Relaxed surfaces of SnHfSe3 (Pnma)

Miller indices refer to the conventional cell with roughly a = 9.8 Å, b = 3.8 Å, c = 14.8 Å. A slab's termination, or an adsorbate's site, needn't be the most stable one. Unless it was free, the lattice is the bulk crystal's, which may come from another functional.

A (001) slab (4 Hf, 12 Se and 4 Sn atoms), relaxed in r2SCAN:
20
Lattice="3.8451 0 0 0 9.8369 0 0 0 28.8384" pbc="T T F"
Se 2.884 7.197 7.519
Sn 0.961 5.495 8.432
Se 0.961 0.222 9.087
Hf 2.884 8.368 9.885
Se 2.884 3.183 10.628
Se 0.961 6.732 10.846
Hf 0.961 1.506 11.448
Se 2.884 9.651 12.269
Sn 2.884 4.305 13.196
Se 0.961 2.526 13.912
Se 0.961 7.444 14.926
Sn 2.884 9.224 15.642
Se 2.884 4.732 16.569
Hf 0.961 6.424 17.39
Se 0.961 1.814 17.992
Se 2.884 8.101 18.21
Hf 2.884 3.449 18.953
Se 0.961 5.14 19.752
Sn 0.961 0.577 20.406
Se 2.884 2.279 21.32

A (101) slab (8 Hf, 24 Se and 8 Sn atoms), relaxed in r2SCAN:
40
Lattice="3.8451 0 0 0 17.8347 0 0 0 33.1105" pbc="T T F"
Sn 0.961 17.44 7.608
Se 2.884 1.262 8.537
Se 0.961 7.22 9.794
Se 0.961 15.985 9.886
Sn 0.961 4.503 10.325
Hf 2.884 17.634 10.799
Se 2.884 10.133 11.404
Hf 2.884 7.484 11.634
Se 0.961 1.427 11.727
Se 2.884 4.844 12.187
Se 0.961 13.009 12.851
Se 2.884 16.42 13.162
Hf 0.961 10.4 13.268
Se 0.961 7.708 13.514
Hf 0.961 0.216 14.141
Sn 2.884 13.298 14.753
Se 2.884 1.828 15.045
Se 2.884 10.562 15.138
Sn 0.961 5.127 15.694
Se 0.961 16.553 16.323
Se 2.884 6.707 16.788
Sn 2.884 0.299 17.416
Se 0.961 12.698 17.972
Se 0.961 3.597 18.065
Sn 0.961 9.963 18.358
Hf 2.884 5.21 18.97
Se 2.884 15.552 19.597
Hf 2.884 12.86 19.842
Se 0.961 6.84 19.949
Se 2.884 10.252 20.259
Se 0.961 0.582 20.924
Se 2.884 3.998 21.383
Hf 0.961 15.776 21.476
Se 0.961 13.127 21.707
Hf 0.961 5.626 22.312
Sn 2.884 0.923 22.786
Se 2.884 7.275 23.224
Se 2.884 16.04 23.316
Se 0.961 4.163 24.573
Sn 2.884 5.821 25.503

A (100) slab (8 Hf, 24 Se and 8 Sn atoms), relaxed in r2SCAN:
40
Lattice="3.8451 0 0 0 14.8766 0 0 0 38.398" pbc="T T F"
Sn 0.961 2.404 7.557
Se 0.961 14.798 8.628
Se 2.884 3.248 9.254
Hf 2.884 0.76 10.322
Se 2.884 13.295 11.567
Se 0.961 1.599 11.989
Sn 0.961 4.941 12.508
Hf 0.961 14.081 13.289
Se 0.961 7.507 13.581
Se 2.884 4.198 14.253
Se 0.961 11.68 14.358
Se 2.884 0.11 14.922
Hf 2.884 6.689 15.241
Sn 2.884 12.475 16.113
Se 2.884 9.021 16.556
Se 0.961 5.855 16.949
Sn 0.961 2.47 17.346
Hf 0.961 8.196 18.26
Se 0.961 14.79 18.478
Se 2.884 3.211 19.117
Se 0.961 10.649 19.281
Se 2.884 7.352 19.92
Hf 2.884 0.757 20.138
Sn 2.884 9.908 21.052
Se 2.884 13.294 21.449
Se 0.961 1.583 21.842
Sn 0.961 5.036 22.285
Hf 0.961 14.127 23.157
Se 0.961 7.549 23.476
Se 2.884 4.242 24.04
Se 0.961 11.636 24.145
Se 2.884 0.069 24.817
Hf 2.884 6.643 25.109
Sn 2.884 12.379 25.89
Se 2.884 9.037 26.409
Se 0.961 5.856 26.831
Hf 0.961 8.198 28.076
Se 0.961 10.686 29.144
Se 2.884 7.36 29.77
Sn 2.884 9.843 30.841

A (102) slab (8 Hf, 24 Se and 8 Sn atoms), relaxed in r2SCAN with the first 20 atoms held:
40
Lattice="3.8451 0 0 0 24.6652 0 0 0 30.4462" pbc="T T F"
Se 0.961 13.789 13.032
Se 2.884 23.562 13.207
Sn 0.961 5.873 13.433
Hf 0.961 0.751 13.571
Se 2.884 17.063 13.647
Se 2.884 2.587 13.886
Se 2.884 7.741 13.897
Se 0.961 20.221 14.009
Sn 0.961 11.335 14.365
Hf 2.884 14.593 14.712
Hf 0.961 17.919 15.332
Sn 2.884 21.177 15.679
Se 2.884 12.29 16.035
Se 0.961 0.106 16.148
Se 0.961 5.259 16.158
Se 0.961 15.448 16.398
Hf 2.884 7.095 16.473
Sn 2.884 1.973 16.612
Se 0.961 8.95 16.837
Se 2.884 18.722 17.013
Sn 0.961 22.714 7.631
Se 2.884 24.588 7.945
Se 0.961 22.131 10.27
Hf 2.884 23.994 10.556
Se 0.961 1.169 10.918
Se 0.961 21.704 18.94
Se 2.884 6.729 19.133
Hf 0.961 8.58 19.478
Se 2.884 0.194 19.599
Se 2.884 10.434 19.783
Se 0.961 3.332 19.914
Sn 0.961 19.23 20.044
Hf 2.884 22.378 20.702
Hf 0.961 1.006 21.293
Sn 2.884 4.248 21.568
Se 2.884 20.005 21.83
Se 0.961 7.94 22.086
Sn 2.884 9.813 22.419
Se 0.961 23.236 22.375
Se 2.884 1.869 22.952
